Relaxed point defects in Tm2SiO5 (P-1)

Each is one defect in a periodic cell, named by the atoms that it adds and removes. Nearby atoms may have rearranged, and its site needn't be the most stable one. Unless it was free, the lattice is the bulk crystal's, which may come from another functional.

One interstitial Cu atom (CuO60Si12Tm24, charge +1), loosely relaxed in r2SCAN:
97
Lattice="-6.6384 6.7311 0.0102 2.9771 2.5567 -8.6434 -10.0167 -4.1907 -8.6599" pbc="T T T"
O -10.633 2.447 -16.1
O -6.17 -0.119 -15.102
Si -7.571 0.724 -14.9
O -12.042 4.02 -14.698
Si -10.876 2.861 -14.541
O -8.618 -0.342 -14.298
Tm -14.162 4.429 -14.256
O -7.348 2.075 -14.065
Tm -10.921 5.911 -14.046
O -9.721 3.82 -13.901
O -4.611 1.691 -13.587
O -11.092 1.635 -13.52
O -6.045 -0.753 -12.464
O -14.096 3.833 -12.03
O -7.539 3.824 -12.029
O -9.8 -1.157 -11.879
Tm -12.917 1.623 -11.927
Tm -6.381 1.628 -11.907
O -9.838 5.577 -11.86
Tm -9.633 3.22 -11.668
O -8.534 1.265 -11.637
Tm -3.065 3.43 -11.566
O -1.986 1.293 -11.537
Si -12.917 4.767 -11.408
Si -6.371 4.779 -11.412
O -11.755 3.604 -11.269
O -5.204 3.622 -11.256
Si -9.581 0.189 -11.043
Si -3.058 0.177 -10.993
O -10.987 1.024 -10.852
O -4.478 0.974 -10.853
O -6.5 -1.525 -9.858
O -6.581 5.221 -9.849
O -13.16 1.684 -9.656
O -6.615 1.714 -9.661
O -0.069 1.707 -9.631
O -9.315 -3.336 -9.522
O -9.221 -0.079 -9.458
O -9.409 3.4 -9.528
O -2.869 3.419 -9.461
O -2.687 -0.057 -9.415
O -2.752 6.667 -9.43
Tm -11.766 0.161 -8.909
Tm -5.249 0.177 -8.889
Tm -11.817 3.309 -8.925
Tm -5.263 3.334 -8.878
Tm 1.28 3.338 -8.871
Tm -5.32 6.916 -8.861
Tm -8.36 -1.793 -8.397
Tm -14.957 1.784 -8.408
Tm -8.423 1.792 -8.422
Tm -1.864 1.789 -8.365
Tm -8.392 4.951 -8.446
Tm -1.892 4.96 -8.343
O -11.019 5.16 -7.873
O -10.906 -1.551 -7.839
O -10.813 1.716 -7.779
O -4.277 1.723 -7.754
O -4.46 5.199 -7.818
O -4.357 8.46 -7.752
O -13.602 3.408 -7.636
O -7.041 3.414 -7.649
O -0.523 3.422 -7.615
O -7.098 -0.047 -7.48
O -7.175 6.643 -7.426
O -9.158 4.14 -6.504
O -2.71 4.079 -6.418
Si -10.583 4.873 -6.335
Si -4.103 4.94 -6.233
O -8.485 1.551 -6.06
O -1.94 1.493 -6.02
Si -0.765 0.346 -5.875
Si -7.323 0.412 -5.931
O -11.631 3.797 -5.683
Tm -10.599 1.793 -5.623
Tm -4.036 1.961 -5.611
O -5.155 3.875 -5.631
O -3.842 -0.526 -5.422
Tm -7.31 3.524 -5.378
O -3.877 6.282 -5.398
O -6.15 1.328 -5.258
O 0.407 1.289 -5.254
Tm -0.761 3.488 -5.341
O -7.635 5.853 -4.834
Cu -5.677 -1.159 -4.739
O -9.126 3.457 -3.79
O -2.587 3.452 -3.771
O -3.953 1.277 -3.405
Tm -2.752 -0.922 -3.229
O -6.294 3.056 -3.211
Tm 0.485 0.712 -3.018
O -5.068 5.481 -2.967
Si -2.79 2.219 -2.748
O -1.638 1.053 -2.589
Si -6.093 4.4 -2.362
O -7.517 5.191 -2.165
O -3.028 2.646 -1.187

One interstitial Cu atom (CuO60Si12Tm24, charge +3), relaxed in r2SCAN:
97
Lattice="-6.6384 6.7311 0.0102 2.9771 2.5567 -8.6434 -10.0167 -4.1907 -8.6599" pbc="T T T"
O -10.718 2.461 -16.071
O -6.04 -0.076 -15.281
Si -7.464 0.592 -15.122
O -12.01 4.048 -14.592
O -8.548 -0.511 -14.484
Si -10.839 2.887 -14.494
Tm -14.161 4.144 -14.289
Tm -10.867 6.068 -14.042
O -7.526 1.66 -13.874
O -9.618 3.814 -13.932
O -10.988 1.611 -13.5
O -4.595 1.628 -13.509
Cu -8.548 0.432 -12.964
O -6.122 -0.697 -12.458
O -9.599 -0.775 -12.051
O -7.469 3.81 -12.099
O -14.138 3.835 -12.012
Tm -12.9 1.581 -11.895
O -9.854 5.626 -11.903
Tm -6.197 1.691 -11.813
O -1.967 1.311 -11.658
Tm -9.599 3.481 -11.658
Tm -3.036 3.285 -11.647
O -8.566 1.397 -11.454
Si -12.916 4.762 -11.451
Si -6.339 4.77 -11.398
O -11.749 3.6 -11.345
O -5.174 3.613 -11.219
Si -2.982 0.229 -11.047
Si -9.667 0.312 -10.82
O -4.398 1.024 -10.822
O -11.083 1.001 -10.682
O -6.407 -1.533 -9.887
O -6.6 5.189 -9.84
O -13.223 1.72 -9.651
O -0.045 1.709 -9.689
O -9.296 -3.337 -9.562
O -6.593 1.69 -9.626
O -2.619 -0.086 -9.479
O -9.384 3.385 -9.514
O -2.867 3.398 -9.504
O -9.17 -0.091 -9.373
O -2.795 6.674 -9.419
Tm 1.278 3.321 -8.98
Tm -5.179 0.165 -8.883
Tm -11.744 3.299 -8.933
Tm -5.254 3.341 -8.858
Tm -5.323 6.894 -8.92
Tm -11.944 0.189 -8.771
Tm -8.143 -1.821 -8.532
Tm -14.991 1.796 -8.364
Tm -1.859 1.775 -8.427
Tm -8.431 4.946 -8.361
Tm -1.924 4.95 -8.41
Tm -8.389 1.791 -8.308
O -10.98 -1.556 -7.906
O -10.954 5.17 -7.862
O -4.241 1.717 -7.787
O -4.491 5.201 -7.808
O -4.364 8.453 -7.77
O -10.806 1.71 -7.738
O -0.515 3.421 -7.661
O -13.513 3.376 -7.645
O -7.069 3.404 -7.599
O -7.043 -0.11 -7.439
O -7.154 6.652 -7.441
O -2.712 4.074 -6.476
O -9.272 4.029 -6.415
Si -10.638 4.952 -6.267
Si -4.123 4.875 -6.244
O -1.933 1.498 -6.064
O -8.529 1.403 -6.011
Si -7.308 0.304 -5.877
Si -0.774 0.334 -5.89
Tm -4.072 1.828 -5.642
Tm -10.573 2.089 -5.605
O -5.144 3.799 -5.634
O -11.715 3.939 -5.629
O -3.746 -0.438 -5.454
Tm -0.909 3.422 -5.479
O -3.876 6.201 -5.371
Tm -7.296 3.474 -5.331
O -6.158 1.26 -5.241
O 0.364 1.285 -5.191
O -7.614 5.82 -4.869
O -9.123 3.454 -3.773
O -2.518 3.485 -3.784
O -3.929 1.296 -3.404
Tm -2.792 -0.916 -3.314
O -6.343 2.998 -3.195
O -5.016 5.359 -3.004
Tm -6.15 7.214 -3.023
Si -2.779 2.254 -2.769
O -1.559 1.152 -2.637
Si -6.092 4.339 -2.37
O -7.461 5.257 -2.22
O -3.041 2.669 -1.208

One interstitial Cu atom (CuO60Si12Tm24, charge -1), loosely relaxed in r2SCAN:
97
Lattice="-6.6384 6.7311 0.0102 2.9771 2.5567 -8.6434 -10.0167 -4.1907 -8.6599" pbc="T T T"
O -10.24 2.041 -15.955
O -12.128 3.486 -15.314
O -6.047 0.042 -15.041
Si -7.496 0.775 -14.905
Si -10.821 2.788 -14.632
O -8.521 -0.324 -14.276
Tm -13.957 4.191 -14.295
O -7.41 2.164 -14.101
O -9.778 3.922 -14.059
Tm -10.842 6.087 -14.047
O -11.073 1.752 -13.398
O -4.582 1.775 -13.427
O -12.159 4.724 -13.07
Cu -7.675 -0.421 -12.401
O -7.582 3.911 -12.027
O -9.742 -1.08 -11.916
Tm -6.431 1.844 -11.857
O -14.119 3.667 -11.903
O -9.887 5.655 -11.88
Tm -12.914 1.658 -11.832
Tm -9.808 3.388 -11.752
Tm -3.125 3.292 -11.667
O -2.032 1.343 -11.649
O -8.688 1.443 -11.632
Si -12.915 4.783 -11.511
Si -6.418 4.86 -11.384
O -5.234 3.725 -11.192
Si -9.627 0.263 -11.008
Si -3.067 0.267 -11.046
O -11.806 3.512 -11.005
O -4.495 1.061 -10.859
O -11.096 0.893 -10.805
O -6.421 -1.577 -9.785
O -6.657 5.291 -9.83
O -0.1 1.728 -9.673
O -9.386 -3.275 -9.597
O -13.143 1.589 -9.55
O -6.636 1.77 -9.628
O -9.191 -0.011 -9.451
O -2.695 -0.011 -9.472
O -9.402 3.445 -9.548
O -2.864 3.454 -9.495
O -2.848 6.573 -9.437
Tm -5.29 0.176 -8.94
Tm -11.853 3.356 -8.852
Tm 1.294 3.355 -8.917
Tm -5.362 6.934 -8.862
Tm -11.705 0.142 -8.814
Tm -5.261 3.366 -8.844
Tm -15.029 1.804 -8.634
Tm -8.33 -1.781 -8.45
Tm -1.888 1.829 -8.398
Tm -8.445 1.858 -8.392
Tm -8.48 4.989 -8.423
Tm -1.816 4.995 -8.355
O -10.768 -1.611 -7.874
O -10.737 1.747 -7.766
O -4.272 1.735 -7.768
O -4.548 5.229 -7.76
O -10.977 5.255 -7.819
O -4.405 8.5 -7.798
O -13.672 3.369 -7.656
O -0.5 3.386 -7.633
O -7.068 3.472 -7.631
O -7.118 -0.075 -7.424
O -7.205 6.685 -7.447
O -2.645 4.196 -6.45
O -9.188 4.176 -6.444
Si -4.1 4.918 -6.215
Si -10.606 4.969 -6.247
O -8.464 1.574 -6.01
O -1.906 1.554 -6.024
Si -7.325 0.389 -5.87
Si -0.732 0.404 -5.895
O -11.647 3.876 -5.682
Tm -10.613 1.89 -5.627
Tm -4.034 1.863 -5.597
O -5.109 3.796 -5.648
O -3.765 -0.434 -5.387
Tm -7.299 3.527 -5.383
Tm -0.734 3.528 -5.387
O -6.119 1.301 -5.271
O 0.457 1.342 -5.293
O -3.979 6.201 -5.274
O -7.552 5.913 -4.834
O -2.585 3.421 -3.841
O -9.159 3.517 -3.779
O -4.011 1.308 -3.354
Tm -2.824 -0.896 -3.264
O -6.351 3.044 -3.278
Tm 0.477 0.646 -3.093
Si -2.801 2.235 -2.772
O -5.077 5.433 -2.826
O -1.648 1.066 -2.652
Si -6.162 4.337 -2.369
O -7.554 5.183 -2.181
O -2.993 2.668 -1.207

One interstitial Cu atom (CuO60Si12Tm24, atomic moments summing to 0.7 μB), loosely relaxed in r2SCAN:
97
Lattice="-6.6384 6.7311 0.0102 2.9771 2.5567 -8.6434 -10.0167 -4.1907 -8.6599" pbc="T T T"
O -10.54 2.329 -16.105
O -6.044 0.085 -15.123
Si -7.504 0.783 -14.929
O -12.02 3.943 -14.931
Si -10.841 2.856 -14.592
O -8.508 -0.346 -14.295
Tm -14.055 4.267 -14.273
O -7.414 2.141 -14.081
Tm -10.837 6.019 -14.105
O -9.728 3.87 -13.951
O -11.081 1.677 -13.51
O -4.566 1.781 -13.426
O -5.823 -1.301 -12.807
Cu -7.802 -0.427 -12.38
O -14.111 3.655 -11.951
O -7.53 3.871 -12.021
O -9.796 -1.094 -11.898
Tm -12.919 1.599 -11.884
Tm -6.39 1.82 -11.869
O -9.819 5.589 -11.885
Tm -3.112 3.265 -11.702
Tm -9.691 3.366 -11.687
O -2.038 1.314 -11.636
O -8.662 1.414 -11.606
Si -12.954 4.706 -11.407
Si -6.381 4.835 -11.375
O -11.777 3.519 -11.167
O -5.209 3.685 -11.182
Si -3.063 0.211 -11.058
Si -9.634 0.246 -10.987
O -4.528 0.94 -10.894
O -11.083 0.937 -10.808
O -6.394 -1.586 -9.808
O -6.635 5.267 -9.825
O -0.08 1.712 -9.664
O -9.339 -3.338 -9.562
O -13.163 1.65 -9.626
O -6.623 1.747 -9.627
O -2.703 -0.032 -9.467
O -9.42 3.425 -9.514
O -2.868 3.398 -9.528
O -9.228 -0.033 -9.425
O -2.795 6.623 -9.442
Tm -11.767 0.157 -8.853
Tm -5.245 0.178 -8.913
Tm -11.794 3.327 -8.899
Tm 1.303 3.334 -8.911
Tm -5.267 3.356 -8.853
Tm -5.34 6.923 -8.88
Tm -8.308 -1.79 -8.467
Tm -14.962 1.773 -8.486
Tm -8.424 1.828 -8.38
Tm -1.875 1.802 -8.406
Tm -1.86 4.932 -8.418
Tm -8.469 4.979 -8.396
O -10.897 -1.586 -7.861
O -10.781 1.725 -7.758
O -4.262 1.731 -7.775
O -10.977 5.217 -7.826
O -4.496 5.211 -7.814
O -4.369 8.465 -7.767
O -13.602 3.397 -7.684
O -0.485 3.413 -7.636
O -7.069 3.458 -7.63
O -7.102 -0.085 -7.438
O -7.185 6.666 -7.437
O -2.659 4.137 -6.475
O -9.202 4.148 -6.431
Si -4.085 4.919 -6.253
Si -10.62 4.952 -6.244
O -1.906 1.537 -6.04
O -8.464 1.554 -6.031
Si -7.312 0.381 -5.883
Si -0.743 0.382 -5.888
O -5.114 3.834 -5.655
O -11.657 3.862 -5.665
Tm -10.586 1.899 -5.614
Tm -4.031 1.882 -5.609
O -3.78 -0.44 -5.401
Tm -7.295 3.515 -5.375
Tm -0.76 3.508 -5.398
O -3.891 6.245 -5.381
O -6.117 1.316 -5.292
O 0.438 1.316 -5.259
O -7.58 5.894 -4.831
O -2.584 3.416 -3.838
O -9.138 3.495 -3.767
O -3.997 1.291 -3.373
Tm -2.83 -0.915 -3.272
O -6.349 3.017 -3.247
Tm -6.184 7.314 -3.052
O -5.064 5.394 -2.957
Si -2.8 2.218 -2.775
O -1.646 1.054 -2.632
Si -6.13 4.338 -2.381
O -7.515 5.206 -2.19
O -3.005 2.661 -1.215

One interstitial Cu atom (CuO60Si12Tm24, charge +2, atomic moments summing to 1 μB), loosely relaxed in r2SCAN:
97
Lattice="-6.6384 6.7311 0.0102 2.9771 2.5567 -8.6434 -10.0167 -4.1907 -8.6599" pbc="T T T"
O -10.632 2.457 -16.102
O -6.171 -0.125 -15.114
Si -7.558 0.732 -14.897
O -12.04 4.018 -14.688
Si -10.869 2.866 -14.541
O -8.61 -0.321 -14.282
Tm -14.163 4.433 -14.254
O -7.27 2.091 -14.078
Tm -10.955 5.901 -14.047
O -9.699 3.82 -13.913
O -4.525 1.575 -13.595
O -11.087 1.636 -13.524
O -6.069 -0.744 -12.465
O -14.097 3.832 -12.026
O -7.549 3.826 -12.02
O -9.808 -1.156 -11.865
Tm -12.922 1.631 -11.93
Tm -6.402 1.614 -11.883
O -9.852 5.611 -11.909
O -8.542 1.266 -11.65
Tm -9.645 3.217 -11.675
O -2.068 1.347 -11.629
Tm -3.057 3.492 -11.488
Si -12.926 4.775 -11.407
Si -6.368 4.773 -11.416
O -11.758 3.619 -11.27
O -5.201 3.612 -11.277
Si -9.588 0.198 -11.039
Si -3.079 0.194 -11.018
O -10.991 1.039 -10.853
O -4.51 0.956 -10.825
O -6.51 -1.519 -9.854
O -6.559 5.208 -9.849
O -13.163 1.686 -9.657
O -6.645 1.73 -9.646
O -0.088 1.702 -9.636
O -9.33 -3.35 -9.52
O -9.236 -0.056 -9.45
O -2.625 -0.038 -9.468
O -9.413 3.408 -9.539
O -2.752 6.637 -9.45
O -2.876 3.422 -9.42
Tm -11.761 0.167 -8.905
Tm -5.296 0.196 -8.883
Tm -11.831 3.307 -8.946
Tm -5.269 3.328 -8.852
Tm 1.279 3.338 -8.859
Tm -5.311 6.919 -8.854
Tm -8.369 4.953 -8.493
Tm -8.386 -1.8 -8.417
Tm -14.96 1.771 -8.407
Tm -8.449 1.82 -8.399
Tm -1.865 1.787 -8.342
Tm -1.882 4.967 -8.31
O -11.003 5.187 -7.892
O -10.907 -1.544 -7.833
O -10.805 1.733 -7.754
O -4.464 5.199 -7.81
O -4.286 1.706 -7.729
O -4.358 8.458 -7.747
O -13.604 3.412 -7.646
O -7.039 3.425 -7.627
O -0.523 3.422 -7.601
O -7.178 -0.05 -7.477
O -7.181 6.635 -7.43
O -9.185 4.032 -6.552
O -2.731 4.055 -6.401
Si -10.551 4.833 -6.386
Si -4.114 4.94 -6.227
O -1.941 1.483 -6.015
Si -0.76 0.345 -5.88
Si -7.37 0.356 -5.92
O -8.423 1.574 -5.929
O -11.689 3.909 -5.662
Tm -10.595 1.819 -5.598
Tm -3.995 2.019 -5.596
O -5.175 3.867 -5.634
O -3.752 -0.596 -5.412
Tm -7.334 3.61 -5.365
O -3.882 6.277 -5.391
Tm -0.75 3.494 -5.327
O -6.02 1.021 -5.242
O 0.406 1.281 -5.247
Cu -5.544 -0.94 -4.891
O -7.652 5.832 -4.862
O -2.589 3.439 -3.776
O -9.158 3.461 -3.794
O -3.949 1.272 -3.407
O -6.301 3.06 -3.263
Tm -2.749 -0.925 -3.191
Tm 0.49 0.72 -3.01
O -5.077 5.479 -2.974
Si -2.781 2.213 -2.741
O -1.637 1.039 -2.585
Si -6.097 4.392 -2.375
O -7.529 5.161 -2.174
O -3.021 2.641 -1.181
